Relaxed structures: amorphous Si37B24Al22La17 oxide

A learned potential made each cell by melting and quenching, and DFT then relaxed it at 0 K.

A cell of the glass, with its volume free (Al8B9La7O64Si14), relaxed in r2SCAN+rVV10:
102
Lattice="10.9882 0 0 0 10.9882 0 0 0 10.9882" pbc="T T T"
Al 1.221 3.854 0.098
O 4.524 3.141 0.238
La 2.943 10.748 0.201
La 6.63 4.833 0.33
O 5.242 6.624 0.473
Si 8.84 0.837 0.582
O 8.822 4.759 0.635
O 3.069 8.465 0.726
O 1.688 2.318 0.792
O 10.222 1.501 1.048
O 7.59 1.786 0.986
O 0.461 4.924 1.286
O 8.62 10.401 1.272
Si 0.709 1.401 1.717
O 1.328 10.913 1.688
Si 4.349 2.975 1.833
Si 9.917 4.837 1.774
La 1.08 7.417 1.935
O 3.811 1.485 2.227
O 7.92 8.134 2.244
B 6.936 1.739 2.289
O 5.958 2.976 2.288
O 6.174 0.514 2.493
O 3.69 4.228 2.536
O 10.466 8.904 2.53
Si 8.953 9.393 2.467
O 9.704 6.241 2.625
O 9.832 3.686 2.911
O 7.117 5.611 2.898
Si 8.204 6.775 3.044
O 0.551 2.023 3.237
Si 4.757 0.593 3.27
O 3.079 7.2 3.264
O 7.773 1.972 3.484
Al 3.164 5.495 3.615
O 4.034 10.227 3.585
B 10.723 3.028 3.678
O 8.613 10.073 3.923
O 1.423 5.346 3.979
La 6.536 3.943 4.484
Al 8.202 0.648 4.558
O 4.949 1.57 4.611
O 8.329 7.283 4.639
O 0.65 7.544 4.642
B 0.855 6.217 4.85
O 10.709 3.248 5.046
O 4.262 5.271 5.002
La 2.927 8.813 4.963
O 8.685 5.103 5.491
O 6.835 0.577 5.7
O 9.567 0.793 5.674
B 8.443 6.425 5.695
B 5.569 1.121 5.772
La 10.036 9.085 5.866
O 0.417 5.689 6.123
Al 10.876 1.838 6.152
O 4.928 7.502 6.198
Al 10.129 4.456 6.315
Si 4.056 6.089 6.409
O 1.186 9.897 6.389
O 1.527 1.434 6.517
O 2.547 6.769 6.486
O 6.837 3.445 6.713
O 8.407 7.022 6.93
O 4.417 9.686 6.933
O 5.019 1.346 6.983
B 5.104 8.531 7.132
B 1.236 6.456 7.241
O 10.194 2.953 7.363
Si 1.454 0.118 7.457
O 4.625 5.193 7.578
O 0.414 7.559 7.665
O 9.064 9.966 7.854
La 7.521 1.348 7.991
Al 6.068 4.345 7.997
Al 4.382 0.214 8.14
O 9.61 5.079 8.088
O 5.903 8.317 8.234
O 1.602 5.557 8.256
O 0.122 0.468 8.378
Si 8.489 6.274 8.421
O 2.669 10.831 8.496
O 7.111 5.548 8.829
Si 9.835 3.581 8.878
O 5.994 10.619 8.852
Si 9.983 10.483 9.071
B 5.757 9.319 9.184
O 8.425 3.007 9.299
O 5.731 3.18 9.27
Al 10.822 7.756 9.342
O 3.46 7.096 9.531
O 9.148 7.237 9.482
O 4.244 1.337 9.686
Si 2.19 6.08 9.673
O 0.073 3.542 9.84
O 10.808 9.404 9.92
O 8.972 0.46 9.965
B 4.79 2.518 10.01
O 5.07 9.076 10.345
O 0.969 6.939 10.393
O 2.557 4.816 10.57
Si 4.242 7.701 10.857

A cell of the glass, with its volume free (Al9B9La6O64Si14), relaxed in r2SCAN+rVV10:
102
Lattice="10.9568 0 0 0 10.9568 0 0 0 10.9568" pbc="T T T"
B 0.347 6.555 0.018
Al 1.18 0.863 0.125
B 9.407 1.38 0.132
O 1.566 2.574 0.114
B 5.355 3.43 0.136
O 5.307 10.906 0.104
O 8.353 6.368 0.309
Al 7.522 7.868 0.318
O 8.194 0.888 0.364
O 1.266 7.484 0.429
O 9.696 2.703 0.461
O 2.675 0.099 0.655
Si 3.94 10.141 0.743
O 3.706 6.553 0.827
Si 3.306 4.983 0.91
O 10.738 5.696 0.916
O 5.848 7.738 0.918
O 4.651 4.117 1.128
Al 6.773 0.514 1.205
O 0.541 0.986 1.869
Al 9.343 6.464 1.902
O 8.497 8.134 1.882
O 5.706 1.599 2.048
La 0.285 3.467 2.066
O 2.227 4.847 2.096
O 4.283 9.297 2.121
O 7.195 10.323 2.396
Si 5.188 7.937 2.459
O 8.828 4.962 2.621
O 1.431 9.49 2.636
La 2.002 7.336 2.758
B 6.064 2.431 3.022
Si 7.745 9 3.047
O 7.35 2.895 3.051
Si 0.88 10.904 3.065
O 4.339 6.865 3.344
O 10.441 7.046 3.251
O 6.454 8.101 3.473
Si 8.437 3.869 3.742
O 10.403 10.746 3.902
O 9.823 3.081 4.048
O 5.184 2.816 4.056
O 1.72 0.872 4.18
O 8.63 9.219 4.367
B 9.244 10.433 4.594
O 4.049 0.793 4.808
O 0.998 5.774 4.762
Si 10.705 6.897 4.843
O 7.7 4.542 5.042
La 5.183 5.17 4.973
B 4.937 1.788 5.086
B 2.763 0.42 5.243
O 0.578 8.219 5.322
O 3.149 4.41 5.411
O 2.52 9.967 5.414
O 8.766 0.364 5.478
La 10.856 1.567 5.609
O 9.542 6.475 5.815
Si 1.724 4.882 5.949
O 5.712 1.862 6.16
Si 1.332 9.304 6.289
O 0.623 3.793 6.423
Al 8.336 5.419 6.464
O 2.369 1.141 6.554
O 6.785 6.137 6.911
La 6.935 0.063 7.049
O 4.401 6.89 6.978
O 0.284 10.331 6.954
O 1.942 5.869 7.225
O 6.315 8.799 7.306
O 2.174 8.462 7.421
O 9.026 4.422 7.731
Si 2.926 7.05 7.658
Si 5.921 7.309 7.668
Al 10.552 3.564 7.848
O 10.329 1.817 7.865
Si 2.61 1.213 8.158
O 2.535 2.799 8.541
O 8.957 10.416 8.512
Al 10.649 0.152 8.598
O 4.027 0.566 8.67
O 9.227 8.074 8.792
O 6.575 1.098 9.021
O 1.487 0.478 9.118
B 10.489 7.923 9.24
B 8.584 9.289 9.165
O 0.344 4.061 9.315
O 5.783 7.042 9.277
O 3.057 7.111 9.266
O 0.424 8.965 9.406
Si 5.172 1.085 9.71
O 10.826 6.644 9.679
Si 1.793 3.53 9.791
Al 1.997 8.374 10.014
La 8.616 4.418 10.199
O 7.698 9.186 10.182
O 4.652 2.416 10.449
O 2.698 4.727 10.37
O 10.43 0.619 10.456
Al 4.544 7.36 10.466
O 3.616 8.967 10.585
O 6.584 3.783 10.74

A cell of the glass, with its volume free (Al8B9La7O64Si14), relaxed in r2SCAN+rVV10:
102
Lattice="10.9449 0 0 0 10.9449 0 0 0 10.9449" pbc="T T T"
O 9.978 5.985 0.115
O 1.051 8.868 0.2
Si 1.216 10.476 0.23
O 8.795 1.245 0.323
B 9.703 0.3 0.407
Al 8.209 6.213 0.551
La 2.892 7.156 0.642
Al 10.353 7.881 0.572
La 6.563 8.939 0.826
Al 7.269 1.598 1.009
O 4.541 3.668 1.101
O 8.688 7.821 1.24
O 9.691 10.202 1.327
O 7.156 3.274 1.443
O 5.075 6.965 1.495
O 1.556 0.217 1.604
B 3.367 3.8 1.666
O 2.575 4.958 1.738
O 0.508 7.35 2.024
O 6.533 0.433 2.053
O 7.979 5.405 2.134
O 2.649 2.766 2.33
B 7.808 4.074 2.359
O 10.81 3.503 2.545
Al 2.583 1.016 2.738
O 4.064 0.106 2.802
Al 1.408 4.099 2.826
Si 9.571 10.356 2.981
Si 5.136 7.064 3.108
O 5.989 8.474 3.24
Si 5.504 0.564 3.326
O 9.595 0.947 3.313
O 8.197 9.641 3.409
O 3.563 7.435 3.489
Si 0.22 7.846 3.53
Al 9.806 2.636 3.639
O 8.269 3.57 3.553
O 10.75 9.423 3.579
O 5.379 2.087 3.862
O 5.836 5.977 4.001
O 10.184 6.862 4.348
Si 6.935 9.255 4.338
O 2.031 1.126 4.384
O 1.658 4.854 4.426
O 3.857 4.08 4.561
La 8.013 5.956 4.613
B 2.908 7.832 4.622
O 1.538 7.861 4.563
O 6.076 10.613 4.578
Si 4.83 2.929 5.116
O 10.528 2.778 5.197
B 2.785 4.64 5.214
O 7.383 8.228 5.47
O 7.801 1.857 5.757
O 3.526 8.079 5.814
Si 2.605 1.067 5.855
O 6.08 3.563 5.906
O 3.891 2.039 6.141
B 7.351 3.073 6.074
La 0.558 6.15 6.303
O 2.987 10.531 6.353
O 2.761 4.968 6.53
O 8.217 4.052 6.596
Si 10.931 2.576 6.694
O 1.395 1.58 6.898
O 9.129 6.365 6.947
Si 3.892 9.261 6.896
O 5.451 9.369 7.143
Al 8.317 0.983 7.17
O 8.877 10.271 7.35
O 0.414 3.964 7.356
O 9.922 1.664 7.584
O 0.339 8.234 7.583
Si 8.404 5.174 7.772
La 7.443 8.511 7.877
O 6.932 1.327 8.142
La 0.11 10.463 8.098
O 6.999 5.824 8.246
O 3.209 9.073 8.387
La 2.431 3.66 8.621
B 10.838 7.638 8.738
O 0.32 6.312 8.895
O 9.246 4.579 9.013
O 4.565 0.393 9.147
Si 6.157 0.721 9.38
O 4.761 4.14 9.461
B 4.339 5.465 9.533
O 3 5.722 9.648
B 6.599 6.152 9.636
O 5.197 6.51 9.611
O 10.072 8.312 9.639
Si 3.638 10.077 9.62
Si 10.575 5.088 9.822
O 6.856 10.302 9.915
O 2.209 10.87 9.922
O 0.742 3.999 10.108
O 7.369 7.283 10.125
O 10.792 0.228 10.482
O 6.192 1.914 10.555
O 6.957 5.098 10.605
Al 5.855 3.713 10.905
O 4.134 9.227 10.884

A cell of the glass, with its volume free (Al9B9La6O64Si14), relaxed in r2SCAN+rVV10:
102
Lattice="11.1663 0 0 0 11.1663 0 0 0 11.1663" pbc="T T T"
O 0.898 5.445 0.133
Al 8.278 10.47 0.114
La 4.773 8.313 0.204
O 9.325 5.621 0.31
O 7.122 2.844 0.352
B 1.715 1.471 0.721
O 0.359 1.095 0.803
Si 11.122 10.656 0.808
Si 7.904 6.149 0.902
O 6.931 9.713 0.989
O 2.431 7.529 1.177
Al 10.802 5.716 1.339
O 9.585 10.64 1.318
O 2.663 1.188 1.563
O 8.27 7.543 1.627
O 0.97 9.725 1.666
Si 7.254 2.485 1.905
O 7.356 5.169 2.07
O 0.02 7.255 2.05
O 4.152 9.573 2.132
Si 1.29 8.199 2.234
Si 7.311 8.685 2.191
O 8.799 2.64 2.444
O 6.703 1.075 2.465
O 10.724 4.48 2.526
O 5.833 7.994 2.516
O 6.343 3.373 3.046
B 6.612 4.764 3.133
B 4.838 8.875 3.055
Si 9.758 3.591 3.401
O 7.932 9.29 3.533
La 2.721 11.061 3.504
O 0.302 0.431 3.695
O 1.949 8.449 3.662
La 9.006 0.335 3.884
B 0.531 1.716 4.046
Al 6.045 1.737 4.093
O 6.118 5.515 4.116
O 1.781 2.208 4.155
O 10.556 2.501 4.305
O 8.845 4.445 4.433
O 4.673 8.983 4.392
O 4.366 1.642 4.494
O 3.753 4.453 4.545
O 9.087 6.798 4.452
O 7.422 1.33 5.017
Al 3.165 2.877 4.992
B 9.284 5.625 5.024
Al 8.475 8.323 4.965
Si 4.987 5.154 5.285
O 9.471 9.685 5.533
Al 5.491 8.156 5.739
O 2.189 10.537 5.767
O 4.56 6.636 5.862
O 0.202 7.492 5.933
O 7.139 7.98 5.944
La 2.39 8.065 5.911
O 10.078 5.462 6.198
B 0.11 6.205 6.207
O 5.646 4.138 6.367
O 2.535 3.118 6.607
O 1.267 5.521 6.588
B 10.059 9.92 6.728
O 10.914 11.015 6.873
O 4.806 9.149 7.045
Si 1.404 10.832 7.128
Si 1.695 4.162 7.447
O 9.818 9.167 7.833
O 1.585 9.39 7.912
Al 6.293 3.918 7.96
O 1.715 0.829 8.168
O 0.366 3.621 8.221
O 7.263 9.635 8.191
O 7.619 4.99 8.319
Si 5.713 9.23 8.362
O 2.642 4.869 8.58
O 8.326 7.215 8.804
Si 8.554 8.809 8.776
O 6.659 2.496 8.887
La 9.771 5.17 8.944
O 5.282 5.11 8.951
O 5.642 7.779 9.119
Al 6.751 6.351 9.168
La 11.049 1.527 9.285
O 5.135 10.239 9.529
Si 3.846 4.823 9.623
O 9.16 3.039 9.71
Al 1.485 9.335 9.651
O 1.455 7.624 9.928
B 3.96 10.872 9.932
O 4.031 1.051 10.039
Si 7.734 2.287 10.065
B 3.322 2.168 10.334
O 3.946 3.371 10.316
O 8.851 9.232 10.268
O 2.991 9.998 10.346
O 8.186 0.759 10.354
O 0.213 10.314 10.387
O 1.96 2.125 10.653
O 3.505 6.038 10.686
O 6.742 6.349 10.973
Si 1.972 6.598 11.041

A cell of the glass, with its volume free (Al8B10La6O64Si14), relaxed in r2SCAN+rVV10:
102
Lattice="10.9391 0 0 0 10.9391 0 0 0 10.9391" pbc="T T T"
O 0.135 9.867 0.032
O 7.666 9.799 0.139
B 7.098 8.578 0.253
Si 4.524 9.048 0.334
O 2.762 5.438 0.498
O 5.071 3.563 0.629
O 10.303 1.107 0.728
Si 6.342 2.569 0.903
O 10.389 4.214 0.926
O 1.728 7.721 1.033
O 5.896 8.422 1.034
La 6.457 5.816 1.088
O 7.666 3.522 1.166
O 3.357 9.524 1.354
O 10.053 7.766 1.503
Si 10.744 9.214 1.476
B 9.693 0.646 1.887
Al 9.251 3.232 1.856
B 2.389 8.667 1.974
O 1.583 3.007 2.114
O 6.073 1.67 2.22
O 9.737 10.271 2.221
O 8.194 6.586 2.399
O 1.154 9.457 2.467
O 9.129 1.612 2.637
B 9.255 7.347 2.603
La 1.484 5.412 2.68
B 1.774 2.053 3.062
O 2.885 7.905 3.062
O 4.997 6.524 3.284
O 9.4 4.089 3.395
O 6.545 4.567 3.368
O 0.807 1.184 3.552
O 3.02 1.902 3.655
O 3.577 4.262 3.726
O 5.339 9.112 3.721
O 9.802 7.749 3.83
Al 6.274 1.869 3.892
Si 4.295 7.862 3.869
B 3.799 2.94 4.041
Al 0.988 10.407 4.008
Si 7.954 4.29 4.107
O 7.985 9.506 4.236
Al 5.1 5.064 4.275
O 7.629 2.74 4.646
Si 6.475 9.717 4.704
O 6.172 0.376 4.814
O 4.956 2.689 4.756
O 1.366 5.794 4.825
Si 9.358 8.9 4.908
O 10.417 10.172 4.887
O 2.329 10.065 5.01
La 9.727 1.793 5.282
O 8.204 5.385 5.275
O 3.964 7.7 5.423
O 5.272 5.18 5.998
O 1.865 3.667 6.237
O 6.346 9.091 6.212
Si 1.687 5.3 6.295
O 2.953 1.223 6.45
O 9.143 8.358 6.395
B 8.539 4.928 6.505
Si 2.603 10.523 6.518
O 8.106 0.929 6.743
Al 4.767 8.491 6.71
O 9.02 3.674 6.804
La 5.588 1.218 6.994
O 2.962 5.868 7.116
O 4.043 10.019 7.11
O 0.493 1.74 7.202
Si 2.02 2.366 7.202
O 0.462 5.716 7.319
Si 4.56 5.746 7.315
O 1.42 10.171 7.532
O 8.158 5.598 7.642
O 5.232 7.181 7.78
B 8.32 0.201 7.872
O 6.486 3.179 8.058
La 7.802 7.858 8.089
Al 0.269 0.301 8.244
O 9.53 10.758 8.344
Al 8.129 3.925 8.484
O 7.117 10.738 8.512
O 2.845 2.586 8.558
O 4.714 4.737 8.619
B 5.953 4.199 8.874
Si 0.608 5.815 8.909
O 1.668 6.888 9.445
O 9.308 3.294 9.581
O 0.908 4.303 9.605
O 6.878 4.718 9.707
O 10.091 5.886 9.677
O 0.785 0.895 9.818
Al 6.63 10.896 10.223
Si 10.293 4.32 10.274
O 5.009 10.21 10.284
O 7.459 7.482 10.484
O 3.932 7.702 10.516
O 6.589 1.625 10.561
La 2.891 3.166 10.737
B 0.099 0.31 10.805
Si 2.55 6.917 10.807

A cell of the glass, with its volume free (Al8B9La7O64Si14), relaxed in r2SCAN+rVV10:
102
Lattice="11.3721 0 0 0 11.3721 0 0 0 11.3721" pbc="T T T"
Al 1.643 10.081 0.088
Si 1.402 1.507 0.164
O 7.744 1.251 0.406
O 5.995 5.897 0.629
Si 5.152 7.298 0.602
O 2.313 2.709 0.678
Si 6.759 11.37 0.882
Si 5.71 4.343 0.989
O 1.269 0.172 1.074
O 10.574 4.503 1.123
Al 9.575 6.057 1.1
O 4.125 4.366 1.335
O 10.886 7.168 1.267
O 1.506 8.836 1.268
O 7.888 10.217 1.316
La 10.045 0.427 1.817
Si 3.247 3.169 1.909
O 5.029 7.903 2.101
Si 0.245 8.34 2.095
O 6.062 0.259 2.309
O 6.468 3.817 2.285
O 4.138 1.921 2.382
O 7.882 8.054 2.357
O 10.569 9.55 2.413
O 9.221 2.84 2.464
O 8.521 5.61 2.497
B 7.892 9.436 2.502
O 0.346 2.451 2.596
Si 10.625 3.671 2.558
Al 7.963 3.902 3.055
O 2.347 3.54 3.207
Si 5.119 1.085 3.332
O 3.056 7.479 3.333
B 4.338 7.954 3.272
B 1.41 2.595 3.537
Si 8.047 6.888 3.485
O 0.725 7.873 3.618
O 7.98 9.998 3.716
O 10.827 4.555 3.856
O 10.093 0.472 4.015
B 2.034 7.961 4.141
O 6.691 6.369 4.205
O 6.171 1.861 4.3
O 4.394 0.079 4.364
O 4.941 8.567 4.358
O 1.429 1.773 4.585
O 9.218 7.145 4.553
O 8.054 3.846 4.794
La 10.221 9.469 4.834
Al 11.274 1.058 5.139
O 2.225 8.568 5.313
Al 6.625 3.057 5.491
La 6.71 10.958 5.573
O 5.511 4.388 5.65
Si 6.123 5.855 5.668
B 4.957 8.314 5.73
La 9.831 5.146 5.794
O 0.455 10.91 5.782
La 2.769 10.704 5.862
O 5.128 7.025 6.188
O 10.653 2.146 6.389
O 8.449 9.683 6.408
O 4.996 9.394 6.566
O 7.455 5.812 6.661
O 7.029 2.005 6.813
O 11.225 5.289 7.697
O 9.007 7.131 7.788
O 1.475 1.77 7.88
Si 11.205 1.867 7.867
B 7.768 6.478 7.854
Al 8.818 8.937 7.906
O 6.691 0.027 7.982
O 3.775 0.292 8.049
B 6.968 1.358 8.032
O 10.553 9.236 8.187
O 1.508 10.593 8.315
O 10.626 0.525 8.611
Si 2.351 0.615 8.655
O 10.758 3.135 8.801
B 11.131 4.507 8.753
O 6.975 6.48 8.919
Si 11.354 10.455 8.881
O 7.227 2.016 9.201
O 7.864 9.028 9.341
La 5.365 9.95 9.255
La 11.023 7.33 9.815
O 1.794 7.538 9.926
O 11.199 4.939 10.062
O 2.184 0.874 10.24
Al 7.516 7.53 10.245
O 0.139 10.025 10.444
B 2.854 8.016 10.608
O 3.09 9.416 10.623
Si 7.451 2.516 10.71
O 8.749 3.439 10.804
Al 10.458 3.543 10.901
O 8.878 6.725 11.022
O 6.101 8.211 11.041
O 6.111 3.342 11.142
O 5.743 11.104 11.084
O 3.728 7.151 11.228
O 11.259 2.027 11.281
